Relaxed structures: P4/mbm V3B2(110) on Pnma SrCaSi(001)

5 cells of V3B2(110) on 3 of SrCaSi(001), with [1-10] along [100]; the film is strained by +0.1% and −1.9% in the plane and +0.5% along its normal. The learned potential PET-MAD placed the film on the substrate, for up to three pairs of terminations. DFT then relaxed up to 6 Å on each side of the interface, with the rest of the substrate held and the rest of the film rigid, and the same atoms of each slab alone.

The interface (60 B, 30 Ca, 30 Si, 30 Sr and 90 V atoms), relaxed in r2SCAN+rVV10:
240
Lattice="0 8.0662 0 -14.7329 0 0 0 0 48" pbc="T T F"
Sr -11.049 3.732 7.088
Sr -6.138 3.732 7.088
Sr -1.227 3.732 7.088
Si -13.506 1.974 7.902
Si -8.595 1.974 7.902
Si -3.684 1.974 7.902
Ca -13.512 7.08 7.916
Ca -8.601 7.08 7.916
Ca -3.69 7.08 7.916
Ca -11.05 1.132 9.365
Ca -6.139 1.132 9.365
Ca -1.228 1.132 9.365
Si -11.055 6.144 9.52
Si -6.144 6.144 9.52
Si -1.233 6.144 9.52
Sr -13.506 3.935 10.299
Sr -8.595 3.935 10.299
Sr -3.684 3.935 10.299
Sr -13.503 7.945 11.581
Sr -8.592 7.945 11.581
Sr -3.681 7.945 11.581
Si -11.05 2.153 12.254
Si -6.139 2.153 12.254
Si -1.228 2.153 12.254
Ca -11.05 5.225 12.545
Ca -6.139 5.225 12.545
Ca -1.228 5.225 12.545
Ca -13.505 2.841 13.894
Ca -8.594 2.841 13.894
Ca -3.683 2.841 13.894
Si -13.505 5.913 14.185
Si -8.594 5.913 14.185
Si -3.683 5.913 14.185
Sr -11.05 0.173 14.853
Sr -6.139 0.173 14.853
Sr -1.228 0.173 14.853
Sr -11.05 4.206 16.139
Sr -6.139 4.206 16.139
Sr -1.228 4.206 16.139
Si -13.505 1.88 16.806
Si -8.594 1.88 16.806
Si -3.683 1.88 16.806
Ca -13.505 6.874 17.098
Ca -8.594 6.874 17.098
Ca -3.683 6.874 17.098
Ca -11.05 1.192 18.447
Ca -6.139 1.192 18.447
Ca -1.228 1.192 18.447
Si -11.05 6.186 18.738
Si -6.139 6.186 18.738
Si -1.228 6.186 18.738
Sr -13.505 3.86 19.405
Sr -8.594 3.86 19.405
Sr -3.683 3.86 19.405
Sr -13.505 7.893 20.692
Sr -8.594 7.893 20.692
Sr -3.683 7.893 20.692
Si -11.05 2.153 21.359
Si -6.139 2.153 21.359
Si -1.228 2.153 21.359
Ca -11.05 5.225 21.65
Ca -6.139 5.225 21.65
Ca -1.228 5.225 21.65
Ca -13.505 2.841 22.999
Ca -8.594 2.841 22.999
Ca -3.683 2.841 22.999
Si -13.505 5.913 23.291
Si -8.594 5.913 23.291
Si -3.683 5.913 23.291
Sr -6.255 0.164 23.964
Sr -1.113 0.163 23.966
Sr -11.05 0.222 24.054
Sr -6.139 4.267 25.117
Sr -1.235 4.266 25.12
Sr -11.053 4.435 25.169
Si -3.687 1.679 25.701
Si -13.519 1.9 25.848
Si -8.586 1.897 25.846
Ca -3.689 6.886 26.363
Ca -13.173 7.35 27.306
Ca -8.938 7.343 27.306
Ca -6.102 1.048 27.569
Ca -1.278 1.051 27.576
Ca -11.051 2.018 27.747
Sr -3.697 3.492 28.191
Sr -13.978 3.953 28.219
Sr -8.122 3.95 28.219
Si -5.506 5.888 28.42
Si -1.889 5.883 28.425
Si -11.061 5.625 28.472
B -11.064 7.641 29.406
B -5.221 7.645 29.547
B -2.177 7.644 29.546
B -14.009 7.744 29.706
B -8.126 7.745 29.708
B -11.068 4.519 30.326
B -5.265 4.544 30.319
B -2.135 4.544 30.32
V -3.7 6.241 30.325
V -3.7 1.035 30.352
V -12.556 1.07 30.405
V -9.578 1.069 30.409
B -11.068 2.769 30.417
B -5.238 2.778 30.378
B -2.163 2.777 30.381
V -12.585 6.268 30.433
V -9.548 6.268 30.434
V -6.674 1.064 30.458
V -0.728 1.063 30.46
V -6.758 6.285 30.454
V -0.642 6.284 30.457
B -14.01 2.761 30.573
B -8.126 2.761 30.573
B -13.997 4.579 30.665
B -8.139 4.579 30.665
B -11.067 7.687 31.234
B -5.183 7.666 31.281
B -2.218 7.665 31.281
B -13.989 7.723 31.399
B -8.145 7.722 31.4
V -3.701 3.68 31.719
V -12.523 3.666 31.838
V -9.613 3.666 31.839
V -6.648 3.675 31.852
V -0.754 3.675 31.854
V -11.068 1.621 32.415
V -5.162 1.635 32.391
V -2.24 1.635 32.392
V -11.067 5.688 32.411
V -5.173 5.676 32.393
V -2.228 5.676 32.394
V -14.006 1.642 32.471
V -8.128 1.642 32.471
V -13.999 5.713 32.504
V -8.135 5.713 32.504
V -12.527 7.706 33.014
V -9.608 7.706 33.014
V -6.64 7.704 33.013
V -3.701 7.691 32.968
V -0.762 7.704 33.014
B -5.161 3.665 33.531
B -2.241 3.665 33.532
B -14.01 3.667 33.567
B -11.068 3.667 33.557
B -8.124 3.667 33.566
B -5.164 0.53 34.442
B -2.238 0.53 34.442
V -6.64 2.232 34.45
V -3.701 2.229 34.432
V -3.701 5.102 34.437
B -5.166 6.797 34.441
B -2.236 6.797 34.441
B -14.015 0.533 34.465
B -11.067 0.534 34.462
B -8.12 0.533 34.465
V -12.538 2.23 34.458
V -9.597 2.23 34.458
V -0.762 2.232 34.45
V -12.536 5.107 34.462
V -9.598 5.107 34.462
V -6.641 5.102 34.454
V -0.761 5.102 34.454
B -14.015 6.813 34.473
B -11.067 6.8 34.457
B -8.12 6.813 34.472
B -14.014 3.667 35.355
B -11.067 3.667 35.355
B -8.121 3.667 35.355
B -5.174 3.667 35.355
B -2.228 3.667 35.355
V -12.541 7.699 35.892
V -9.594 7.699 35.892
V -6.648 7.699 35.892
V -3.701 7.699 35.892
V -0.754 7.699 35.892
V -14.014 1.654 36.472
V -11.067 1.654 36.472
V -8.121 1.654 36.472
V -5.174 1.654 36.472
V -2.228 1.654 36.472
V -14.013 5.679 36.474
V -11.067 5.679 36.474
V -8.12 5.679 36.474
V -5.174 5.679 36.474
V -2.227 5.679 36.474
V -12.541 3.667 37.045
V -9.594 3.667 37.045
V -6.648 3.667 37.045
V -3.701 3.667 37.045
V -0.754 3.667 37.045
B -14.014 7.7 37.583
B -11.067 7.7 37.583
B -8.121 7.7 37.583
B -5.174 7.7 37.583
B -2.228 7.7 37.583
V -12.54 1.081 38.481
V -9.594 1.081 38.481
V -6.647 1.081 38.481
V -3.7 1.081 38.481
V -0.754 1.081 38.481
B -14.015 2.767 38.517
B -11.068 2.767 38.517
B -8.122 2.767 38.517
B -5.175 2.767 38.517
B -2.228 2.767 38.517
B -14.014 4.564 38.518
B -11.068 4.564 38.518
B -8.121 4.564 38.518
B -5.175 4.564 38.518
B -2.228 4.564 38.518
V -12.54 6.251 38.483
V -9.593 6.251 38.483
V -6.647 6.251 38.483
V -3.7 6.251 38.483
V -0.754 6.251 38.483
B -14.014 7.701 39.362
B -11.067 7.701 39.362
B -8.121 7.701 39.362
B -5.174 7.701 39.362
B -2.228 7.701 39.362
V -12.541 3.667 39.878
V -9.594 3.667 39.878
V -6.647 3.667 39.878
V -3.701 3.667 39.878
V -0.754 3.667 39.878
V -14.013 1.644 40.578
V -11.066 1.644 40.578
V -8.12 1.644 40.578
V -5.173 1.644 40.578
V -2.227 1.644 40.578
V -14.015 5.693 40.576
V -11.068 5.693 40.576
V -8.121 5.693 40.576
V -5.175 5.693 40.576
V -2.228 5.693 40.576
V -12.54 7.704 40.936
V -9.594 7.704 40.936
V -6.647 7.704 40.936
V -3.7 7.704 40.936
V -0.754 7.704 40.936

The strained slab of P4/mbm V3B2(110) alone (60 B and 90 V atoms), relaxed in r2SCAN+rVV10:
150
Lattice="0 8.0662 0 -14.7329 0 0 0 0 25.6" pbc="T T F"
B -14.019 7.701 7.158
B -11.072 7.701 7.158
B -8.125 7.701 7.158
B -5.179 7.701 7.158
B -2.232 7.701 7.158
V -12.545 1.064 7.868
V -9.599 1.064 7.868
V -6.652 1.064 7.868
V -3.706 1.064 7.868
V -0.759 1.064 7.868
V -12.545 6.272 7.868
V -9.599 6.272 7.868
V -6.652 6.272 7.868
V -3.706 6.272 7.868
V -0.759 6.272 7.868
B -14.019 2.764 7.98
B -11.072 2.764 7.98
B -8.126 2.764 7.98
B -5.179 2.764 7.98
B -2.232 2.764 7.98
B -14.019 4.571 7.98
B -11.072 4.571 7.98
B -8.126 4.571 7.98
B -5.179 4.571 7.98
B -2.232 4.571 7.98
B -14.019 7.701 8.861
B -11.072 7.701 8.861
B -8.126 7.701 8.861
B -5.179 7.701 8.861
B -2.232 7.701 8.861
V -12.545 3.668 9.264
V -9.599 3.668 9.264
V -6.652 3.668 9.264
V -3.706 3.668 9.264
V -0.759 3.668 9.264
V -14.019 1.638 9.924
V -11.072 1.638 9.924
V -8.126 1.638 9.924
V -5.179 1.638 9.924
V -2.232 1.638 9.924
V -14.019 5.697 9.924
V -11.072 5.697 9.924
V -8.126 5.697 9.924
V -5.179 5.697 9.924
V -2.232 5.697 9.924
V -12.545 7.701 10.504
V -9.599 7.701 10.504
V -6.652 7.701 10.504
V -3.706 7.701 10.504
V -0.759 7.701 10.504
B -14.019 3.668 11.03
B -11.072 3.668 11.03
B -8.126 3.668 11.03
B -5.179 3.668 11.03
B -2.232 3.668 11.03
B -14.019 0.535 11.945
B -11.072 0.535 11.945
B -8.126 0.535 11.945
B -5.179 0.535 11.945
B -2.232 0.535 11.945
V -12.545 2.233 11.932
V -9.599 2.233 11.932
V -6.652 2.233 11.932
V -3.706 2.233 11.932
V -0.759 2.233 11.932
V -12.545 5.103 11.933
V -9.599 5.103 11.933
V -6.652 5.103 11.933
V -3.706 5.103 11.933
V -0.759 5.103 11.933
B -14.019 6.8 11.945
B -11.072 6.8 11.945
B -8.126 6.8 11.945
B -5.179 6.8 11.945
B -2.232 6.8 11.945
B -14.019 3.668 12.841
B -11.072 3.668 12.841
B -8.126 3.668 12.841
B -5.179 3.668 12.841
B -2.232 3.668 12.841
V -12.546 7.701 13.378
V -9.599 7.701 13.378
V -6.652 7.701 13.378
V -3.706 7.701 13.378
V -0.759 7.701 13.378
V -14.019 1.656 13.958
V -11.072 1.656 13.958
V -8.126 1.656 13.958
V -5.179 1.656 13.958
V -2.232 1.656 13.958
V -14.018 5.68 13.96
V -11.072 5.68 13.96
V -8.125 5.68 13.96
V -5.178 5.68 13.96
V -2.232 5.68 13.96
V -12.546 3.668 14.531
V -9.599 3.668 14.531
V -6.652 3.668 14.531
V -3.706 3.668 14.531
V -0.759 3.668 14.531
B -14.019 7.701 15.069
B -11.072 7.701 15.069
B -8.125 7.701 15.069
B -5.179 7.701 15.069
B -2.232 7.701 15.069
V -12.545 1.083 15.967
V -9.598 1.083 15.967
V -6.652 1.083 15.967
V -3.705 1.083 15.967
V -0.759 1.083 15.967
B -14.019 2.768 16.003
B -11.073 2.768 16.003
B -8.126 2.768 16.003
B -5.18 2.768 16.003
B -2.233 2.768 16.003
B -14.019 4.566 16.004
B -11.073 4.566 16.004
B -8.126 4.566 16.004
B -5.179 4.566 16.004
B -2.233 4.566 16.004
V -12.545 6.252 15.97
V -9.598 6.252 15.97
V -6.652 6.252 15.97
V -3.705 6.252 15.97
V -0.758 6.252 15.97
B -14.019 7.703 16.849
B -11.072 7.703 16.849
B -8.126 7.703 16.849
B -5.179 7.703 16.849
B -2.232 7.703 16.849
V -12.545 3.668 17.364
V -9.599 3.668 17.364
V -6.652 3.668 17.364
V -3.706 3.668 17.364
V -0.759 3.668 17.364
V -14.018 1.645 18.064
V -11.071 1.645 18.064
V -8.124 1.645 18.064
V -5.178 1.645 18.064
V -2.231 1.645 18.064
V -14.019 5.695 18.062
V -11.073 5.695 18.062
V -8.126 5.695 18.062
V -5.18 5.695 18.062
V -2.233 5.695 18.062
V -12.545 7.706 18.422
V -9.598 7.706 18.422
V -6.652 7.706 18.422
V -3.705 7.706 18.422
V -0.759 7.706 18.422

The interface (60 B, 30 Ca, 30 Si, 30 Sr and 90 V atoms), relaxed in r2SCAN+rVV10:
240
Lattice="0 8.0662 0 -14.7329 0 0 0 0 48" pbc="T T F"
Sr -11.049 3.732 6.903
Sr -6.138 3.732 6.903
Sr -1.227 3.732 6.903
Si -13.506 1.974 7.717
Si -8.595 1.974 7.717
Si -3.684 1.974 7.717
Ca -13.512 7.08 7.731
Ca -8.601 7.08 7.731
Ca -3.69 7.08 7.731
Ca -11.05 1.132 9.18
Ca -6.139 1.132 9.18
Ca -1.228 1.132 9.18
Si -11.055 6.144 9.335
Si -6.144 6.144 9.335
Si -1.233 6.144 9.335
Sr -13.506 3.935 10.114
Sr -8.595 3.935 10.114
Sr -3.684 3.935 10.114
Sr -13.503 7.945 11.396
Sr -8.592 7.945 11.396
Sr -3.681 7.945 11.396
Si -11.05 2.153 12.069
Si -6.139 2.153 12.069
Si -1.228 2.153 12.069
Ca -11.05 5.225 12.36
Ca -6.139 5.225 12.36
Ca -1.228 5.225 12.36
Ca -13.505 2.841 13.709
Ca -8.594 2.841 13.709
Ca -3.683 2.841 13.709
Si -13.505 5.913 14
Si -8.594 5.913 14
Si -3.683 5.913 14
Sr -11.05 0.173 14.668
Sr -6.139 0.173 14.668
Sr -1.228 0.173 14.668
Sr -11.05 4.206 15.954
Sr -6.139 4.206 15.954
Sr -1.228 4.206 15.954
Si -13.505 1.88 16.621
Si -8.594 1.88 16.621
Si -3.683 1.88 16.621
Ca -13.505 6.874 16.913
Ca -8.594 6.874 16.913
Ca -3.683 6.874 16.913
Ca -11.05 1.192 18.262
Ca -6.139 1.192 18.262
Ca -1.228 1.192 18.262
Si -11.05 6.186 18.553
Si -6.139 6.186 18.553
Si -1.228 6.186 18.553
Sr -13.505 3.86 19.22
Sr -8.594 3.86 19.22
Sr -3.683 3.86 19.22
Sr -13.505 7.893 20.507
Sr -8.594 7.893 20.507
Sr -3.683 7.893 20.507
Si -11.05 2.153 21.174
Si -6.139 2.153 21.174
Si -1.228 2.153 21.174
Ca -11.05 5.225 21.465
Ca -6.139 5.225 21.465
Ca -1.228 5.225 21.465
Ca -13.505 2.841 22.814
Ca -8.594 2.841 22.814
Ca -3.683 2.841 22.814
Si -13.505 5.913 23.106
Si -8.594 5.913 23.106
Si -3.683 5.913 23.106
Sr -10.952 0.154 23.813
Sr -6.14 0.187 23.759
Sr -1.329 0.155 23.812
Sr -6.142 4.237 24.921
Sr -11.02 4.336 24.904
Sr -1.264 4.335 24.904
Si -8.581 1.775 25.548
Si -3.706 1.774 25.547
Si -13.51 1.853 25.61
Ca -13.511 7.057 26.4
Ca -8.248 7.112 26.705
Ca -4.041 7.112 26.705
Ca -11.126 1.144 27.391
Ca -1.162 1.143 27.391
Ca -6.146 1.808 27.55
Si -10.913 6.192 27.85
Si -1.379 6.189 27.85
Sr -8.94 3.685 27.882
Sr -3.353 3.683 27.882
Sr -13.511 3.922 27.921
Si -6.147 5.238 28.124
V -9.165 7.101 29.824
V -3.138 7.1 29.825
V -12.099 7.163 29.845
V -6.152 7.237 29.801
V -0.204 7.165 29.846
V -10.625 5.094 30.218
V -7.635 5.141 30.248
V -4.668 5.14 30.248
V -1.679 5.094 30.218
V -13.518 1.115 30.258
V -10.583 1.085 30.347
V -7.684 1.074 30.257
V -4.62 1.074 30.258
V -1.722 1.085 30.346
V -13.519 5.151 30.436
V -6.152 3.097 30.901
V -12.05 3.089 30.975
V -9.111 3.098 30.998
V -3.194 3.097 30.999
V -0.255 3.088 30.974
B -10.59 7.121 31.446
B -7.639 7.143 31.414
B -4.665 7.143 31.414
B -1.715 7.122 31.446
B -13.518 7.172 31.49
V -9.104 0.51 32.337
V -6.152 0.509 32.313
V -3.201 0.51 32.337
B -13.519 2.198 32.345
B -7.616 2.206 32.311
B -4.688 2.206 32.312
B -10.579 4.009 32.328
B -7.62 4.003 32.311
B -4.685 4.003 32.312
B -1.726 4.009 32.328
V -9.101 5.697 32.331
V -6.152 5.704 32.299
V -3.204 5.697 32.331
V -12.045 0.515 32.358
V -0.26 0.515 32.358
B -10.576 2.21 32.354
B -1.728 2.21 32.354
B -13.519 3.984 32.367
V -12.056 5.698 32.355
V -0.249 5.698 32.355
B -10.571 7.135 33.24
B -7.623 7.135 33.22
B -4.682 7.135 33.22
B -1.734 7.135 33.24
B -13.519 7.142 33.263
V -12.044 3.104 33.804
V -9.093 3.106 33.794
V -6.152 3.105 33.775
V -3.212 3.106 33.794
V -0.261 3.104 33.804
V -7.621 1.09 34.349
V -4.683 1.09 34.349
V -7.622 5.119 34.347
V -4.683 5.119 34.347
V -13.519 1.092 34.369
V -10.569 1.089 34.364
V -1.735 1.089 34.364
V -13.519 5.12 34.372
V -10.568 5.116 34.36
V -1.737 5.116 34.36
V -12.045 7.137 34.947
V -9.095 7.136 34.937
V -6.152 7.135 34.931
V -3.21 7.136 34.937
V -0.26 7.137 34.947
B -13.519 3.104 35.499
B -10.572 3.104 35.499
B -7.625 3.104 35.499
B -4.679 3.104 35.499
B -1.732 3.104 35.499
V -12.045 1.663 36.385
V -9.098 1.663 36.385
V -6.151 1.663 36.385
V -3.205 1.663 36.385
V -0.258 1.663 36.385
V -12.046 4.545 36.384
V -9.099 4.545 36.384
V -6.152 4.545 36.384
V -3.206 4.545 36.384
V -0.259 4.545 36.384
B -13.519 6.238 36.381
B -10.573 6.238 36.381
B -7.626 6.238 36.381
B -4.68 6.238 36.381
B -1.733 6.238 36.381
B -13.519 8.035 36.382
B -10.572 8.035 36.382
B -7.626 8.035 36.382
B -4.679 8.035 36.382
B -1.733 8.035 36.382
B -13.518 3.105 37.291
B -10.572 3.105 37.291
B -7.625 3.105 37.291
B -4.679 3.105 37.291
B -1.732 3.105 37.291
V -12.046 7.136 37.814
V -9.099 7.136 37.814
V -6.152 7.136 37.814
V -3.206 7.136 37.814
V -0.259 7.136 37.814
V -13.519 1.076 38.403
V -10.572 1.076 38.403
V -7.626 1.076 38.403
V -4.679 1.076 38.403
V -1.733 1.076 38.403
V -13.519 5.131 38.405
V -10.572 5.131 38.405
V -7.626 5.131 38.405
V -4.679 5.131 38.405
V -1.732 5.131 38.405
V -12.044 3.104 39.038
V -9.098 3.104 39.038
V -6.151 3.104 39.038
V -3.205 3.104 39.038
V -0.258 3.104 39.038
B -13.519 7.138 39.466
B -10.573 7.138 39.466
B -7.626 7.138 39.466
B -4.679 7.138 39.466
B -1.733 7.138 39.466
B -13.518 2.214 40.321
B -10.571 2.214 40.321
B -7.625 2.214 40.321
B -4.678 2.214 40.321
B -1.732 2.214 40.321
B -13.518 3.994 40.322
B -10.571 3.994 40.322
B -7.625 3.994 40.322
B -4.678 3.994 40.322
B -1.732 3.994 40.322
V -12.046 0.493 40.48
V -9.1 0.493 40.48
V -6.153 0.493 40.48
V -3.207 0.493 40.48
V -0.26 0.493 40.48
V -12.045 5.718 40.48
V -9.098 5.718 40.48
V -6.151 5.718 40.48
V -3.205 5.718 40.48
V -0.258 5.718 40.48
B -13.517 7.137 41.151
B -10.57 7.137 41.151
B -7.624 7.137 41.151
B -4.677 7.137 41.151
B -1.731 7.137 41.151

The strained slab of P4/mbm V3B2(110) alone (60 B and 90 V atoms), relaxed in r2SCAN+rVV10:
150
Lattice="0 8.0662 0 -14.7329 0 0 0 0 25.6" pbc="T T F"
V -12.047 7.144 7.155
V -9.101 7.143 7.155
V -6.154 7.144 7.155
V -3.208 7.143 7.155
V -0.261 7.144 7.155
V -13.521 1.046 7.551
V -10.574 1.046 7.551
V -7.627 1.046 7.551
V -4.681 1.046 7.551
V -1.734 1.046 7.551
V -13.521 5.174 7.551
V -10.574 5.174 7.551
V -7.627 5.174 7.551
V -4.681 5.174 7.551
V -1.734 5.174 7.551
V -12.047 3.11 8.223
V -9.101 3.11 8.223
V -6.154 3.11 8.223
V -3.208 3.11 8.223
V -0.261 3.11 8.223
B -13.521 7.143 8.738
B -10.574 7.143 8.738
B -7.627 7.143 8.738
B -4.681 7.143 8.738
B -1.734 7.143 8.738
V -12.047 0.52 9.617
V -9.101 0.52 9.617
V -6.154 0.52 9.617
V -3.208 0.52 9.617
V -0.261 0.52 9.617
B -13.521 2.209 9.584
B -10.574 2.209 9.584
B -7.627 2.209 9.584
B -4.681 2.209 9.584
B -1.734 2.209 9.584
B -13.521 4.011 9.584
B -10.574 4.011 9.584
B -7.627 4.011 9.584
B -4.681 4.011 9.584
B -1.734 4.011 9.584
V -12.047 5.7 9.616
V -9.101 5.7 9.616
V -6.154 5.7 9.616
V -3.208 5.7 9.616
V -0.261 5.7 9.616
B -13.521 7.143 10.528
B -10.574 7.143 10.528
B -7.627 7.143 10.528
B -4.681 7.143 10.528
B -1.734 7.143 10.528
V -12.047 3.11 11.053
V -9.101 3.11 11.053
V -6.154 3.11 11.053
V -3.208 3.11 11.053
V -0.261 3.11 11.053
V -13.521 1.101 11.629
V -10.574 1.101 11.629
V -7.627 1.101 11.629
V -4.681 1.101 11.629
V -1.734 1.101 11.629
V -13.521 5.119 11.629
V -10.574 5.119 11.629
V -7.627 5.119 11.629
V -4.681 5.119 11.629
V -1.734 5.119 11.629
V -12.047 7.143 12.215
V -9.101 7.143 12.215
V -6.154 7.143 12.215
V -3.208 7.143 12.215
V -0.261 7.143 12.215
B -13.521 3.11 12.769
B -10.574 3.11 12.769
B -7.627 3.11 12.769
B -4.681 3.11 12.769
B -1.734 3.11 12.769
V -12.046 1.669 13.655
V -9.1 1.669 13.655
V -6.153 1.669 13.655
V -3.207 1.669 13.655
V -0.26 1.669 13.655
V -12.047 4.551 13.655
V -9.101 4.551 13.655
V -6.154 4.551 13.655
V -3.208 4.551 13.655
V -0.261 4.551 13.655
B -13.521 6.244 13.652
B -10.575 6.244 13.652
B -7.628 6.244 13.652
B -4.681 6.244 13.652
B -1.735 6.244 13.652
B -13.521 8.041 13.652
B -10.574 8.041 13.652
B -7.628 8.041 13.652
B -4.681 8.041 13.652
B -1.734 8.041 13.652
B -13.52 3.111 14.561
B -10.573 3.111 14.561
B -7.627 3.111 14.561
B -4.68 3.111 14.561
B -1.734 3.111 14.561
V -12.047 7.142 15.084
V -9.101 7.142 15.084
V -6.154 7.142 15.084
V -3.208 7.142 15.084
V -0.261 7.142 15.084
V -13.521 1.082 15.673
V -10.574 1.082 15.673
V -7.628 1.082 15.673
V -4.681 1.082 15.673
V -1.734 1.082 15.673
V -13.521 5.137 15.675
V -10.574 5.137 15.675
V -7.627 5.137 15.675
V -4.681 5.137 15.675
V -1.734 5.137 15.675
V -12.046 3.11 16.308
V -9.1 3.11 16.308
V -6.153 3.11 16.308
V -3.206 3.11 16.308
V -0.26 3.11 16.308
B -13.521 7.144 16.737
B -10.574 7.144 16.737
B -7.628 7.144 16.737
B -4.681 7.144 16.737
B -1.735 7.144 16.737
B -13.52 2.22 17.591
B -10.573 2.22 17.591
B -7.627 2.22 17.591
B -4.68 2.22 17.591
B -1.733 2.22 17.591
B -13.52 4 17.592
B -10.573 4 17.592
B -7.627 4 17.592
B -4.68 4 17.592
B -1.733 4 17.592
V -12.048 0.499 17.75
V -9.102 0.499 17.75
V -6.155 0.499 17.75
V -3.208 0.499 17.75
V -0.262 0.499 17.75
V -12.046 5.724 17.75
V -9.1 5.724 17.75
V -6.153 5.724 17.75
V -3.207 5.724 17.75
V -0.26 5.724 17.75
B -13.519 7.143 18.422
B -10.572 7.143 18.422
B -7.626 7.143 18.422
B -4.679 7.143 18.422
B -1.732 7.143 18.422
